Relaxed structures: Ag(111) on CaO(001) (rock salt structure)

The metal film is strained to fit the substrate, and the learned potential PET-MAD placed it. DFT then relaxed the substrate's upper half and the film's two nearest planes, with the rest of the film rigid.

The substrate's slab alone (28 Ca and 28 O atoms), relaxed in r2SCAN+rVV10:
56
Lattice="3.3798 3.3798 0 -13.5192 10.1394 0 0 0 28.2536" pbc="T T F"
Ca -1.69 1.689 5.5
Ca 1.69 1.689 5.5
O -3.38 3.379 5.522
O 0 3.379 5.522
O 3.38 3.379 5.522
Ca -5.07 5.069 5.5
Ca -1.69 5.069 5.5
O -6.76 6.759 5.522
O -3.38 6.759 5.522
Ca -8.449 8.449 5.5
Ca -5.07 8.449 5.5
O -10.139 10.139 5.522
O -6.76 10.139 5.522
Ca -8.45 11.829 5.5
Ca 0 0 7.859
O -1.69 1.69 7.859
O 1.69 1.69 7.859
Ca -3.38 3.38 7.859
Ca 0 3.38 7.859
O -5.07 5.07 7.859
O -1.69 5.07 7.859
Ca -6.76 6.76 7.859
Ca -3.38 6.76 7.859
O -8.449 8.45 7.859
O -5.07 8.45 7.859
Ca -10.139 10.139 7.859
Ca -6.76 10.139 7.859
O -8.45 11.829 7.859
O 0 0 10.268
Ca -1.69 1.69 10.257
Ca 1.69 1.69 10.257
O -3.38 3.38 10.268
O 0 3.38 10.268
Ca -5.07 5.07 10.257
Ca -1.69 5.07 10.257
O -6.76 6.759 10.268
O -3.38 6.759 10.268
Ca -8.45 8.449 10.257
Ca -5.07 8.449 10.257
O -10.139 10.139 10.268
O -6.76 10.139 10.268
Ca -8.449 11.829 10.257
Ca 0 0 12.62
O -1.69 1.69 12.596
O 1.69 1.69 12.596
Ca -3.38 3.38 12.62
Ca 0 3.38 12.62
O -5.07 5.069 12.596
O -1.69 5.069 12.596
Ca -6.76 6.759 12.62
Ca -3.38 6.759 12.62
O -8.45 8.449 12.596
O -5.07 8.449 12.596
Ca -10.139 10.139 12.62
Ca -6.76 10.139 12.62
O -8.449 11.829 12.596

The strained film alone (44 Ag atoms), relaxed in r2SCAN+rVV10:
44
Lattice="3.3798 3.3798 0 -13.5192 10.1394 0 0 0 28.2536" pbc="T T F"
Ag -0.466 2.292 14.814
Ag 2.3 2.906 14.814
Ag -2.617 4.443 14.814
Ag 0.149 5.057 14.814
Ag -7.533 5.979 14.814
Ag -4.767 6.593 14.814
Ag -2.002 7.208 14.814
Ag -9.683 8.13 14.814
Ag -6.918 8.744 14.814
Ag -11.834 10.28 14.814
Ag -9.069 10.895 14.814
Ag 0.144 0.748 17.141
Ag -2.006 2.899 17.141
Ag 0.759 3.514 17.141
Ag -4.157 5.05 17.141
Ag -1.392 5.665 17.141
Ag -6.308 7.201 17.141
Ag -3.543 7.815 17.141
Ag -11.224 8.737 17.141
Ag -8.459 9.352 17.141
Ag -5.693 9.966 17.141
Ag -10.609 11.502 17.141
Ag -1.395 1.354 19.459
Ag 1.37 1.969 19.459
Ag -3.546 3.505 19.459
Ag -0.78 4.119 19.459
Ag -5.696 5.656 19.459
Ag -2.931 6.27 19.459
Ag -7.847 7.807 19.459
Ag -5.082 8.421 19.459
Ag -9.998 9.957 19.459
Ag -7.233 10.572 19.459
Ag -9.383 12.723 19.459
Ag -0.268 2.481 21.812
Ag 2.497 3.095 21.812
Ag -5.184 4.017 21.812
Ag -2.419 4.632 21.812
Ag 0.346 5.246 21.812
Ag -7.335 6.168 21.812
Ag -4.57 6.782 21.812
Ag -9.486 8.319 21.812
Ag -6.72 8.933 21.812
Ag -11.637 10.469 21.812
Ag -8.871 11.084 21.812
